Relaxed structures from a DFT study of an adlayer of CHC on Al-terminated γ-TiAl(110)

They can include metastable forms and reference structures, such as a clean host or a free molecule. Learned potentials proposed many of the starting structures, and made any amorphous part.

A slab (Al48C12H6Ti36), relaxed in rev-vdW-DF2 with the first 48 atoms held:
102
Lattice="12.1905 0 0 -4.0635 11.2331 0 0 0 27.5" pbc="T T F"
Al 0 1.404 6
Al 4.064 1.404 6
Al 8.127 1.404 6
Al 0 4.212 6
Al 4.064 4.212 6
Al 8.127 4.212 6
Al 0 7.021 6
Al 4.064 7.021 6
Al 8.127 7.021 6
Al 0 9.829 6
Al 4.064 9.829 6
Al 8.127 9.829 6
Ti 2.032 0 7.404
Ti 6.095 0 7.404
Ti 10.159 0 7.404
Ti 2.032 2.808 7.404
Ti 6.095 2.808 7.404
Ti 10.159 2.808 7.404
Ti -2.032 5.617 7.404
Ti 2.032 5.617 7.404
Ti 6.095 5.617 7.404
Ti -2.032 8.425 7.404
Ti 2.032 8.425 7.404
Ti 6.095 8.425 7.404
Al 0 1.404 8.808
Al 4.064 1.404 8.808
Al 8.127 1.404 8.808
Al 0 4.212 8.808
Al 4.064 4.212 8.808
Al 8.127 4.212 8.808
Al 0 7.021 8.808
Al 4.064 7.021 8.808
Al 8.127 7.021 8.808
Al 0 9.829 8.808
Al 4.064 9.829 8.808
Al 8.127 9.829 8.808
Ti 2.032 0 10.212
Ti 6.095 0 10.212
Ti 10.159 0 10.212
Ti 2.032 2.808 10.212
Ti 6.095 2.808 10.212
Ti 10.159 2.808 10.212
Ti -2.032 5.617 10.212
Ti 2.032 5.617 10.212
Ti 6.095 5.617 10.212
Ti -2.032 8.425 10.212
Ti 2.032 8.425 10.212
Ti 6.095 8.425 10.212
Al 0.023 1.419 11.637
Al 4.095 1.367 11.618
Al 8.107 1.397 11.633
Al 8.1 4.212 11.644
Al 4.04 7.048 11.621
Al 8.12 6.998 11.613
Al -0.032 9.818 11.613
Al 4.063 9.818 11.61
Al 8.153 9.836 11.617
Al 0.026 4.181 11.656
Al 4.053 4.23 11.663
Al 0.03 6.992 11.663
Ti 6.169 8.415 12.949
Ti 10.077 2.783 12.985
Ti -1.994 5.564 12.982
Ti 6.077 5.694 13.032
Ti 2.003 8.489 13.019
Ti 2.072 11.131 12.989
Ti -2.026 11.214 13.035
Ti 2.184 2.7 13.094
Ti -2.076 8.349 13.072
Ti 6.1 11.187 13.076
Ti 6.024 2.801 13.362
Ti 2.017 5.618 13.352
Al 0.013 1.497 14.309
Al -0.111 9.83 14.302
Al 7.946 7.076 14.435
Al 3.971 9.841 14.397
Al 4.065 1.256 14.451
Al 8.349 4.099 14.495
Al 4.06 4.217 14.491
Al -0.314 4.338 14.512
Al 4.234 6.927 14.461
Al 8.256 10.015 14.55
C 6.189 1.261 14.619
Al 8.348 1.476 14.559
C 1.767 4.126 14.636
C 6.267 4.295 14.638
C -2.173 7.007 14.584
Al 0.056 7.213 14.627
C 2.173 7.152 14.647
C 6.094 9.834 14.575
C 6.955 0.223 15.237
C 1.089 3.029 15.236
C 6.992 5.381 15.24
C 2.937 8.216 15.245
C 6.816 8.759 15.208
C -1.391 6.023 15.316
H 1.363 2.659 16.235
H 6.704 5.73 16.246
H 6.479 8.334 16.169
H 2.633 8.621 16.223
H 2.565 11.013 16.191
H -1.779 5.599 16.258

A slab (Al48C16H8Ti36), relaxed in rev-vdW-DF2 with the first 48 atoms held:
108
Lattice="12.1905 0 0 -4.0635 11.2331 0 0 0 27.5" pbc="T T F"
Al 0 1.404 6
Al 4.064 1.404 6
Al 8.127 1.404 6
Al 0 4.212 6
Al 4.064 4.212 6
Al 8.127 4.212 6
Al 0 7.021 6
Al 4.064 7.021 6
Al 8.127 7.021 6
Al 0 9.829 6
Al 4.064 9.829 6
Al 8.127 9.829 6
Ti 2.032 0 7.404
Ti 6.095 0 7.404
Ti 10.159 0 7.404
Ti 2.032 2.808 7.404
Ti 6.095 2.808 7.404
Ti 10.159 2.808 7.404
Ti -2.032 5.617 7.404
Ti 2.032 5.617 7.404
Ti 6.095 5.617 7.404
Ti -2.032 8.425 7.404
Ti 2.032 8.425 7.404
Ti 6.095 8.425 7.404
Al 0 1.404 8.808
Al 4.064 1.404 8.808
Al 8.127 1.404 8.808
Al 0 4.212 8.808
Al 4.064 4.212 8.808
Al 8.127 4.212 8.808
Al 0 7.021 8.808
Al 4.064 7.021 8.808
Al 8.127 7.021 8.808
Al 0 9.829 8.808
Al 4.064 9.829 8.808
Al 8.127 9.829 8.808
Ti 2.032 0 10.212
Ti 6.095 0 10.212
Ti 10.159 0 10.212
Ti 2.032 2.808 10.212
Ti 6.095 2.808 10.212
Ti 10.159 2.808 10.212
Ti -2.032 5.617 10.212
Ti 2.032 5.617 10.212
Ti 6.095 5.617 10.212
Ti -2.032 8.425 10.212
Ti 2.032 8.425 10.212
Ti 6.095 8.425 10.212
Al -0.016 1.416 11.625
Al 4.083 1.358 11.606
Al 0.036 4.192 11.613
Al 8.106 4.208 11.63
Al 4.054 7.032 11.619
Al 8.133 6.978 11.626
Al -0.019 9.828 11.612
Al 4.096 9.81 11.628
Al 8.13 9.825 11.64
Al 8.121 1.413 11.665
Al 4.055 4.211 11.656
Al 0.025 7.017 11.663
Ti 2.093 11.129 12.939
Ti 1.998 0.02 13.015
Ti 2.101 2.703 13.028
Ti 10.162 2.87 12.951
Ti -1.952 5.569 12.963
Ti 6.066 5.625 13.041
Ti 6.172 8.346 12.956
Ti 2.042 8.469 13.029
Ti -2.121 8.412 13.234
Ti 10.124 0.008 13.314
Ti 2.018 5.584 13.329
Ti 6.022 2.726 13.355
Al 3.972 1.255 14.396
Al 0.028 1.469 14.366
Al 8.333 4.058 14.422
Al 0.11 9.685 14.418
Al 3.933 9.796 14.445
Al 4.032 4.151 14.47
Al -0.231 4.374 14.481
Al 4.255 6.865 14.468
Al 7.932 7.007 14.469
Al 8.074 1.341 14.623
C 10.144 1.514 14.628
C 1.816 4.08 14.627
C -2.223 6.899 14.622
Al 0.089 7.093 14.601
C 2.204 7.08 14.623
C 6.003 9.688 14.609
C -1.941 9.884 14.649
Al 8.187 9.92 14.59
C 6.005 1.173 14.69
C 6.296 4.183 14.661
C 6.99 5.287 15.247
C 6.674 0.055 15.275
C 9.489 2.608 15.294
C 1.054 3.037 15.271
C -1.391 5.966 15.338
C 2.945 8.135 15.255
C 6.78 8.664 15.267
C -1.17 10.932 15.277
H 2.184 10.752 16.139
H 9.908 3.03 16.223
H 6.391 8.184 16.184
H 2.635 8.497 16.249
H 2.599 0.078 16.267
H 1.353 2.695 16.274
H -1.752 5.485 16.263
H 6.709 5.639 16.255

A slab (Al48C16H8Ti36), relaxed in rev-vdW-DF2 with the first 48 atoms held:
108
Lattice="12.1905 0 0 -4.0635 11.2331 0 0 0 27.5" pbc="T T F"
Al 0 1.404 6
Al 4.064 1.404 6
Al 8.127 1.404 6
Al 0 4.212 6
Al 4.064 4.212 6
Al 8.127 4.212 6
Al 0 7.021 6
Al 4.064 7.021 6
Al 8.127 7.021 6
Al 0 9.829 6
Al 4.064 9.829 6
Al 8.127 9.829 6
Ti 2.032 0 7.404
Ti 6.095 0 7.404
Ti 10.159 0 7.404
Ti 2.032 2.808 7.404
Ti 6.095 2.808 7.404
Ti 10.159 2.808 7.404
Ti -2.032 5.617 7.404
Ti 2.032 5.617 7.404
Ti 6.095 5.617 7.404
Ti -2.032 8.425 7.404
Ti 2.032 8.425 7.404
Ti 6.095 8.425 7.404
Al 0 1.404 8.808
Al 4.064 1.404 8.808
Al 8.127 1.404 8.808
Al 0 4.212 8.808
Al 4.064 4.212 8.808
Al 8.127 4.212 8.808
Al 0 7.021 8.808
Al 4.064 7.021 8.808
Al 8.127 7.021 8.808
Al 0 9.829 8.808
Al 4.064 9.829 8.808
Al 8.127 9.829 8.808
Ti 2.032 0 10.212
Ti 6.095 0 10.212
Ti 10.159 0 10.212
Ti 2.032 2.808 10.212
Ti 6.095 2.808 10.212
Ti 10.159 2.808 10.212
Ti -2.032 5.617 10.212
Ti 2.032 5.617 10.212
Ti 6.095 5.617 10.212
Ti -2.032 8.425 10.212
Ti 2.032 8.425 10.212
Ti 6.095 8.425 10.212
Al 8.18 1.409 11.63
Al 0.032 1.46 11.625
Al 4.049 4.169 11.643
Al 0.009 4.27 11.645
Al 4.107 7.027 11.606
Al 8.084 7.009 11.621
Al 0.015 7.053 11.638
Al 4.095 9.837 11.628
Al 8.101 9.807 11.567
Al 4.023 1.373 11.664
Al 8.127 4.168 11.657
Al -0.049 9.834 11.665
Ti 10.244 0.029 12.875
Ti 2.116 5.743 12.932
Ti 6.085 2.669 13.012
Ti 10.094 5.638 12.998
Ti 2.136 8.47 13.029
Ti 6.051 5.438 13.147
Ti -2.132 8.39 13.073
Ti -2.191 11.184 13.076
Ti 2.055 11.203 13.072
Ti 10.323 2.855 13.186
Ti 6.109 8.441 13.234
Ti 1.945 2.909 13.292
Al 8.292 1.31 14.39
Al 3.907 7.004 14.423
Al 0.236 7.318 14.41
Al 8.12 9.846 14.381
Al -0.009 1.365 14.533
Al 4.261 1.514 14.516
Al -0.112 4.41 14.459
Al 3.929 9.777 14.523
C 6.059 9.915 14.531
Al -0.318 10.014 14.468
C 2.121 1.467 14.643
C 6.13 4.065 14.634
Al 4.015 4.256 14.637
Al 8.173 4.265 14.571
Al 8.305 6.982 14.58
C -1.79 7.132 14.558
C 1.779 10.008 14.605
C 1.928 4.432 14.662
C 5.928 6.849 14.668
C 9.394 2.833 15.08
C -1.09 6.051 15.211
C 5.388 11.001 15.162
C 2.824 0.421 15.322
C 10.842 2.766 15.298
C 5.426 3.015 15.323
C 2.614 5.545 15.268
C 1.135 8.939 15.312
C 6.719 7.464 15.601
H 9.876 0.267 16.048
H 5.828 2.571 16.246
H -1.417 5.734 16.216
H 2.203 6.053 16.154
H 2.486 0.049 16.301
H -0.93 3.118 16.264
H 1.458 8.649 16.324
H 6.378 8.035 16.474

A slab (Al48C16H8Ti36), relaxed in rev-vdW-DF2 with the first 48 atoms held:
108
Lattice="12.1905 0 0 -4.0635 11.2331 0 0 0 27.5" pbc="T T F"
Al 0 1.404 6
Al 4.064 1.404 6
Al 8.127 1.404 6
Al 0 4.212 6
Al 4.064 4.212 6
Al 8.127 4.212 6
Al 0 7.021 6
Al 4.064 7.021 6
Al 8.127 7.021 6
Al 0 9.829 6
Al 4.064 9.829 6
Al 8.127 9.829 6
Ti 2.032 0 7.404
Ti 6.095 0 7.404
Ti 10.159 0 7.404
Ti 2.032 2.808 7.404
Ti 6.095 2.808 7.404
Ti 10.159 2.808 7.404
Ti -2.032 5.617 7.404
Ti 2.032 5.617 7.404
Ti 6.095 5.617 7.404
Ti -2.032 8.425 7.404
Ti 2.032 8.425 7.404
Ti 6.095 8.425 7.404
Al 0 1.404 8.808
Al 4.064 1.404 8.808
Al 8.127 1.404 8.808
Al 0 4.212 8.808
Al 4.064 4.212 8.808
Al 8.127 4.212 8.808
Al 0 7.021 8.808
Al 4.064 7.021 8.808
Al 8.127 7.021 8.808
Al 0 9.829 8.808
Al 4.064 9.829 8.808
Al 8.127 9.829 8.808
Ti 2.032 0 10.212
Ti 6.095 0 10.212
Ti 10.159 0 10.212
Ti 2.032 2.808 10.212
Ti 6.095 2.808 10.212
Ti 10.159 2.808 10.212
Ti -2.032 5.617 10.212
Ti 2.032 5.617 10.212
Ti 6.095 5.617 10.212
Ti -2.032 8.425 10.212
Ti 2.032 8.425 10.212
Ti 6.095 8.425 10.212
Al -0.007 1.404 11.622
Al 4.082 1.353 11.613
Al 0.019 4.162 11.613
Al 8.12 4.212 11.622
Al 4.056 7.021 11.622
Al 8.146 6.97 11.613
Al -0.007 9.829 11.622
Al 4.083 9.778 11.613
Al 8.134 1.406 11.653
Al 4.07 4.214 11.653
Al 0.007 7.023 11.653
Al 8.133 9.831 11.653
Ti 2.04 0.006 13.029
Ti 2.147 2.715 12.956
Ti 10.168 2.816 13.03
Ti -1.916 5.523 12.957
Ti 6.104 5.624 13.03
Ti 6.21 8.332 12.957
Ti 2.041 8.432 13.03
Ti 2.147 11.141 12.957
Ti 5.996 2.755 13.262
Ti 1.934 5.562 13.264
Ti -2.131 8.37 13.263
Ti 5.997 11.179 13.264
Al 0.152 1.258 14.422
Al 8.278 4.067 14.422
Al 4.215 6.875 14.424
Al 0.151 9.684 14.421
Al 3.868 1.359 14.478
Al -0.194 4.168 14.478
Al 7.932 6.977 14.478
Al 3.868 9.785 14.478
C 5.92 1.226 14.627
Al 8.178 1.432 14.594
C 10.286 1.396 14.632
C 1.859 4.034 14.629
Al 4.113 4.24 14.594
C 6.221 4.204 14.634
C -2.206 6.842 14.628
Al 0.051 7.048 14.594
C 2.158 7.013 14.633
C 5.922 9.652 14.628
C -1.906 9.82 14.634
Al 8.178 9.855 14.594
C 6.73 0.243 15.29
C 11.011 2.475 15.253
C 2.666 3.047 15.29
C 6.946 5.283 15.254
C -1.396 5.857 15.29
C 2.883 8.092 15.254
C 6.729 8.665 15.29
C -1.181 10.899 15.254
H 2.305 2.534 16.199
H -1.756 5.345 16.199
H 6.369 8.153 16.2
H 2.308 10.964 16.2
H 2.579 0.024 16.251
H 10.707 2.832 16.251
H 6.642 5.641 16.251
H 2.578 8.45 16.251

A slab (Al48C20H10Ti36), relaxed in rev-vdW-DF2 with the first 48 atoms held:
114
Lattice="12.1905 0 0 -4.0635 11.2331 0 0 0 27.5" pbc="T T F"
Al 0 1.404 6
Al 4.064 1.404 6
Al 8.127 1.404 6
Al 0 4.212 6
Al 4.064 4.212 6
Al 8.127 4.212 6
Al 0 7.021 6
Al 4.064 7.021 6
Al 8.127 7.021 6
Al 0 9.829 6
Al 4.064 9.829 6
Al 8.127 9.829 6
Ti 2.032 0 7.404
Ti 6.095 0 7.404
Ti 10.159 0 7.404
Ti 2.032 2.808 7.404
Ti 6.095 2.808 7.404
Ti 10.159 2.808 7.404
Ti -2.032 5.617 7.404
Ti 2.032 5.617 7.404
Ti 6.095 5.617 7.404
Ti -2.032 8.425 7.404
Ti 2.032 8.425 7.404
Ti 6.095 8.425 7.404
Al 0 1.404 8.808
Al 4.064 1.404 8.808
Al 8.127 1.404 8.808
Al 0 4.212 8.808
Al 4.064 4.212 8.808
Al 8.127 4.212 8.808
Al 0 7.021 8.808
Al 4.064 7.021 8.808
Al 8.127 7.021 8.808
Al 0 9.829 8.808
Al 4.064 9.829 8.808
Al 8.127 9.829 8.808
Ti 2.032 0 10.212
Ti 6.095 0 10.212
Ti 10.159 0 10.212
Ti 2.032 2.808 10.212
Ti 6.095 2.808 10.212
Ti 10.159 2.808 10.212
Ti -2.032 5.617 10.212
Ti 2.032 5.617 10.212
Ti 6.095 5.617 10.212
Ti -2.032 8.425 10.212
Ti 2.032 8.425 10.212
Ti 6.095 8.425 10.212
Al -0.033 1.391 11.606
Al 4.037 1.39 11.622
Al 0.045 4.209 11.58
Al 8.145 4.218 11.65
Al 8.13 6.973 11.643
Al 4.03 7.06 11.594
Al 4.096 9.836 11.633
Al 8.113 9.787 11.62
Al -0.023 9.876 11.637
Al 8.13 1.436 11.672
Al 4.026 4.185 11.651
Al 0.061 7.041 11.662
Ti -1.881 5.607 12.949
Ti 1.94 2.685 12.996
Ti 10.244 2.876 12.981
Ti 5.928 5.649 13.037
Ti 6.141 8.31 12.98
Ti 2.037 8.561 13.022
Ti -2.188 11.195 13.04
Ti 6.146 0.062 13.095
Ti 6.061 2.893 13.207
Ti -2.09 8.413 13.178
Ti 2.153 5.651 13.281
Ti 6.234 11.156 13.336
Al 3.76 1.189 14.393
Al 8.508 4.07 14.43
Al 0.131 9.747 14.445
Al 4.078 9.735 14.367
C 10.181 1.492 14.533
C 1.925 4.131 14.545
C 6.517 4.257 14.477
Al -0.138 4.415 14.456
Al 8.007 6.99 14.453
Al 8 1.222 14.566
C -2.161 6.909 14.608
Al 0.161 7.134 14.56
C 2.27 7.152 14.599
C 6.171 9.643 14.626
C 5.81 1.254 14.656
Al 0.06 1.464 14.66
Al 4.067 4.082 14.682
Al 4.28 6.812 14.724
C -1.994 9.8 14.691
Al 8.206 9.951 14.98
C 1.18 3.121 15.236
C 7.123 5.319 15.197
C 2.965 8.247 15.238
C 6.814 8.507 15.242
C 9.386 2.438 15.294
C -1.302 6.012 15.327
C -1.254 10.861 15.302
C 5.111 2.24 15.374
H 6.37 8.048 16.146
H 1.488 2.779 16.238
H 6.785 5.521 16.227
H 2.594 8.629 16.203
H 2.514 0.034 16.28
H 9.76 2.769 16.278
H -1.641 5.518 16.255
C 0.057 0.444 16.408
H 5.398 2.616 16.364
C 4.224 5.148 16.362
C 4.269 6.051 17.203
C 8.119 10.722 17.195
H 4.279 6.787 17.984
H 8.058 10.002 17.99

A slab (Al48C20H10Ti36), relaxed in rev-vdW-DF2 with the first 48 atoms held:
114
Lattice="12.1905 0 0 -4.0635 11.2331 0 0 0 27.5" pbc="T T F"
Al 0 1.404 6
Al 4.064 1.404 6
Al 8.127 1.404 6
Al 0 4.212 6
Al 4.064 4.212 6
Al 8.127 4.212 6
Al 0 7.021 6
Al 4.064 7.021 6
Al 8.127 7.021 6
Al 0 9.829 6
Al 4.064 9.829 6
Al 8.127 9.829 6
Ti 2.032 0 7.404
Ti 6.095 0 7.404
Ti 10.159 0 7.404
Ti 2.032 2.808 7.404
Ti 6.095 2.808 7.404
Ti 10.159 2.808 7.404
Ti -2.032 5.617 7.404
Ti 2.032 5.617 7.404
Ti 6.095 5.617 7.404
Ti -2.032 8.425 7.404
Ti 2.032 8.425 7.404
Ti 6.095 8.425 7.404
Al 0 1.404 8.808
Al 4.064 1.404 8.808
Al 8.127 1.404 8.808
Al 0 4.212 8.808
Al 4.064 4.212 8.808
Al 8.127 4.212 8.808
Al 0 7.021 8.808
Al 4.064 7.021 8.808
Al 8.127 7.021 8.808
Al 0 9.829 8.808
Al 4.064 9.829 8.808
Al 8.127 9.829 8.808
Ti 2.032 0 10.212
Ti 6.095 0 10.212
Ti 10.159 0 10.212
Ti 2.032 2.808 10.212
Ti 6.095 2.808 10.212
Ti 10.159 2.808 10.212
Ti -2.032 5.617 10.212
Ti 2.032 5.617 10.212
Ti 6.095 5.617 10.212
Ti -2.032 8.425 10.212
Ti 2.032 8.425 10.212
Ti 6.095 8.425 10.212
Al 4.068 1.368 11.614
Al 0.041 4.206 11.614
Al 4.049 4.2 11.642
Al 8.108 4.213 11.623
Al 8.121 6.989 11.628
Al 4.052 7.052 11.609
Al -0.028 9.841 11.614
Al 4.111 9.821 11.635
Al 8.117 9.825 11.637
Al -0.019 1.417 11.655
Al 8.125 1.426 11.658
Al 0.034 7.028 11.675
Ti 2.09 11.165 12.933
Ti 1.97 0.022 13.017
Ti 10.182 2.9 12.954
Ti -1.97 5.61 12.952
Ti 6.011 5.639 13.027
Ti 6.163 8.325 12.989
Ti 2.054 8.53 13.016
Ti 2.07 2.695 13.072
Ti -2.174 8.442 13.247
Ti 5.994 2.737 13.342
Ti 2.125 5.643 13.278
Ti 6.139 11.225 13.329
Al 3.969 1.266 14.399
Al 8.345 4.078 14.387
Al -0.212 4.431 14.428
Al 0.096 9.696 14.405
Al 3.982 9.838 14.42
Al 7.942 6.98 14.462
Al 8.087 1.368 14.598
C 10.17 1.544 14.582
C 1.821 4.181 14.555
C 6.325 4.194 14.595
C -2.206 6.93 14.617
Al 0.172 7.125 14.597
C 2.303 7.118 14.587
C 6.105 9.715 14.635
C 6.014 1.201 14.688
Al 0.056 1.483 14.653
Al 4.028 4.103 14.683
Al 4.309 6.794 14.697
C -1.951 9.907 14.659
Al 8.196 9.951 14.886
C 6.692 0.076 15.243
C 6.992 5.302 15.206
C 2.986 8.221 15.205
C 6.728 8.559 15.225
C 9.486 2.624 15.26
C 1.099 3.16 15.252
C -1.335 6.014 15.307
C -1.164 10.955 15.267
H 2.239 10.762 16.117
H 9.886 3.034 16.201
H -1.658 5.523 16.241
H 6.707 5.59 16.233
H 6.335 8.12 16.162
H 2.619 8.582 16.183
H 2.622 0.099 16.261
C 0.091 0.392 16.35
H 1.392 2.877 16.276
C 4.145 5.133 16.372
C 8.169 10.661 17.126
C 4.231 6.002 17.244
H 8.13 9.928 17.912
H 4.272 6.714 18.046

A slab (Al48C20H10Ti36), relaxed in rev-vdW-DF2 with the first 48 atoms held:
114
Lattice="12.1905 0 0 -4.0635 11.2331 0 0 0 27.5" pbc="T T F"
Al 0 1.404 6
Al 4.064 1.404 6
Al 8.127 1.404 6
Al 0 4.212 6
Al 4.064 4.212 6
Al 8.127 4.212 6
Al 0 7.021 6
Al 4.064 7.021 6
Al 8.127 7.021 6
Al 0 9.829 6
Al 4.064 9.829 6
Al 8.127 9.829 6
Ti 2.032 0 7.404
Ti 6.095 0 7.404
Ti 10.159 0 7.404
Ti 2.032 2.808 7.404
Ti 6.095 2.808 7.404
Ti 10.159 2.808 7.404
Ti -2.032 5.617 7.404
Ti 2.032 5.617 7.404
Ti 6.095 5.617 7.404
Ti -2.032 8.425 7.404
Ti 2.032 8.425 7.404
Ti 6.095 8.425 7.404
Al 0 1.404 8.808
Al 4.064 1.404 8.808
Al 8.127 1.404 8.808
Al 0 4.212 8.808
Al 4.064 4.212 8.808
Al 8.127 4.212 8.808
Al 0 7.021 8.808
Al 4.064 7.021 8.808
Al 8.127 7.021 8.808
Al 0 9.829 8.808
Al 4.064 9.829 8.808
Al 8.127 9.829 8.808
Ti 2.032 0 10.212
Ti 6.095 0 10.212
Ti 10.159 0 10.212
Ti 2.032 2.808 10.212
Ti 6.095 2.808 10.212
Ti 10.159 2.808 10.212
Ti -2.032 5.617 10.212
Ti 2.032 5.617 10.212
Ti 6.095 5.617 10.212
Ti -2.032 8.425 10.212
Ti 2.032 8.425 10.212
Ti 6.095 8.425 10.212
Al 4.072 1.355 11.608
Al 0.041 4.205 11.62
Al 4.048 4.199 11.639
Al 8.102 4.213 11.625
Al 4.057 7.049 11.607
Al 8.121 6.975 11.629
Al -0.025 9.828 11.619
Al 4.11 9.816 11.631
Al 8.122 9.83 11.621
Al -0.017 1.424 11.655
Al 8.122 1.419 11.658
Al 0.032 7.023 11.683
Ti 2.096 11.136 12.936
Ti 1.966 0.007 13.009
Ti 10.167 2.899 12.951
Ti -1.971 5.603 12.96
Ti 5.993 5.616 13.047
Ti 6.194 8.341 12.957
Ti 2.068 8.494 13.037
Ti 2.104 2.7 13.054
Ti 5.976 2.726 13.334
Ti 2.117 5.618 13.31
Ti -2.203 8.436 13.26
Ti 6.142 11.224 13.324
Al 3.961 1.254 14.394
Al 8.345 4.078 14.407
Al -0.222 4.406 14.437
Al 0.084 9.685 14.397
Al 3.979 9.824 14.431
Al 4.289 6.893 14.486
Al 7.917 6.964 14.481
Al 8.083 1.357 14.602
Al 0.054 1.477 14.561
C 10.178 1.538 14.583
C 1.798 4.149 14.555
C 6.326 4.164 14.599
C -2.226 6.911 14.622
Al 0.152 7.116 14.61
C 2.263 7.101 14.645
C 6.095 9.703 14.618
C 6.001 1.189 14.68
C -1.959 9.898 14.659
Al 4.037 4.145 14.78
Al 8.194 9.964 14.981
C 1.097 3.11 15.249
C 6.967 5.273 15.235
C 6.728 8.553 15.214
C 6.684 0.08 15.255
C 9.485 2.606 15.263
C -1.349 6.001 15.314
C 2.984 8.182 15.258
C -1.175 10.949 15.264
H 6.304 8.104 16.133
H 2.233 10.768 16.129
H 9.881 3.021 16.205
H 2.666 8.555 16.245
H 2.616 0.093 16.261
H 1.436 2.842 16.263
H -1.671 5.513 16.25
H 6.651 5.548 16.257
C 0.063 0.062 16.452
C 4.037 4.098 16.724
C 0.011 0.905 17.345
C 4.03 4.055 17.946
H -0.034 1.64 18.126
H 4.032 4.019 19.017

A slab (Al48C24H12Ti36), relaxed in rev-vdW-DF2 with the first 48 atoms held:
120
Lattice="12.1905 0 0 -4.0635 11.2331 0 0 0 27.5" pbc="T T F"
Al 0 1.404 6
Al 4.064 1.404 6
Al 8.127 1.404 6
Al 0 4.212 6
Al 4.064 4.212 6
Al 8.127 4.212 6
Al 0 7.021 6
Al 4.064 7.021 6
Al 8.127 7.021 6
Al 0 9.829 6
Al 4.064 9.829 6
Al 8.127 9.829 6
Ti 2.032 0 7.404
Ti 6.095 0 7.404
Ti 10.159 0 7.404
Ti 2.032 2.808 7.404
Ti 6.095 2.808 7.404
Ti 10.159 2.808 7.404
Ti -2.032 5.617 7.404
Ti 2.032 5.617 7.404
Ti 6.095 5.617 7.404
Ti -2.032 8.425 7.404
Ti 2.032 8.425 7.404
Ti 6.095 8.425 7.404
Al 0 1.404 8.808
Al 4.064 1.404 8.808
Al 8.127 1.404 8.808
Al 0 4.212 8.808
Al 4.064 4.212 8.808
Al 8.127 4.212 8.808
Al 0 7.021 8.808
Al 4.064 7.021 8.808
Al 8.127 7.021 8.808
Al 0 9.829 8.808
Al 4.064 9.829 8.808
Al 8.127 9.829 8.808
Ti 2.032 0 10.212
Ti 6.095 0 10.212
Ti 10.159 0 10.212
Ti 2.032 2.808 10.212
Ti 6.095 2.808 10.212
Ti 10.159 2.808 10.212
Ti -2.032 5.617 10.212
Ti 2.032 5.617 10.212
Ti 6.095 5.617 10.212
Ti -2.032 8.425 10.212
Ti 2.032 8.425 10.212
Ti 6.095 8.425 10.212
Al -0.023 1.376 11.639
Al 4.05 1.362 11.603
Al 8.164 1.476 11.609
Al 0.042 4.22 11.588
Al 4.006 4.209 11.632
Al 8.132 4.232 11.607
Al 3.993 7.051 11.63
Al -0.031 9.872 11.62
Al 8.147 7.006 11.665
Al 0.062 7.053 11.693
Al 4.081 9.793 11.692
Al 8.148 9.775 11.674
Ti 6.259 0.156 12.931
Ti 10.207 2.871 12.901
Ti -1.95 5.62 12.919
Ti 1.972 0.011 13.028
Ti 2.002 2.698 13.029
Ti 5.966 5.604 13.046
Ti 6.091 8.234 13.028
Ti 6.032 2.845 13.091
Ti 2.06 5.641 13.255
Ti 6.113 11.127 13.284
Ti -1.839 8.433 13.431
Ti 1.819 8.847 13.403
Al 3.992 1.278 14.319
Al 8.34 3.988 14.333
Al -0.207 4.348 14.374
Al 8.036 6.907 14.44
C 10.107 1.485 14.464
Al -0.004 1.508 14.578
C 6.347 4.114 14.557
C 1.827 4.188 14.557
C 2.186 7.169 14.587
C 6.252 9.603 14.557
Al 8.032 1.172 14.71
Al 4.053 4.02 14.65
Al 4.214 6.739 14.704
C -2.07 6.878 14.689
Al 4.166 9.718 14.729
C -1.994 9.991 14.743
C 1.61 10.453 14.674
Al 0.104 7.009 14.844
C 5.92 0.606 14.978
Al 8.222 10.03 15.014
C 9.416 2.534 15.183
C 1.145 3.137 15.225
C 7.011 5.236 15.17
C 6.958 8.486 15.187
C -1.321 11.211 15.227
C -1.44 5.717 15.251
C 2.938 8.166 15.302
Al -0.097 9.632 15.346
H 5.844 1.023 15.993
H 2.29 0.498 16.085
H -1.87 5.218 16.137
H 6.538 8.078 16.128
H 1.431 2.811 16.237
H 9.825 2.871 16.152
H 6.732 5.524 16.197
C 4.131 5.064 16.337
H 2.652 8.47 16.319
C -0.051 0.53 16.358
C 4.148 10.786 16.407
C 0.071 8.325 16.798
C 4.178 5.95 17.195
C 7.97 10.862 17.201
C 0.237 7.234 17.35
C 8.332 0.31 17.369
H 0.398 6.335 17.915
H 4.192 6.678 17.985
H 7.853 10.17 18.014
H 8.446 0.966 18.21
